Relaxed structures: BiBrTe on PtTeSe

In the stack, the two sheets are strained by up to about 3% to share a cell.

The stack (Bi3Br3Pt4Se4Te7), relaxed in r2SCAN+rVV10:
21
Lattice="7.5404 0 0 -3.7702 6.5302 0 0 0 23.8147" pbc="T T F"
Te 1.881 1.091 6.962
Te 5.654 1.085 6.963
Te 0.001 4.354 6.965
Te 3.776 4.353 6.96
Pt 3.766 0.002 8.421
Pt -1.883 3.262 8.421
Pt 1.889 3.268 8.42
Pt 3.77 6.529 8.421
Se 0.014 2.176 9.753
Se 3.773 2.177 9.772
Se -1.888 5.432 9.765
Se 1.873 5.451 9.76
Te 2.829 0.177 13.256
Te -0.961 2.349 13.268
Te 2.831 4.514 13.259
Bi 0.311 0.169 14.988
Bi 4.08 2.347 14.987
Bi 0.309 4.525 14.986
Br 5.341 0.165 16.787
Br 1.558 2.345 16.787
Br -2.201 4.53 16.787
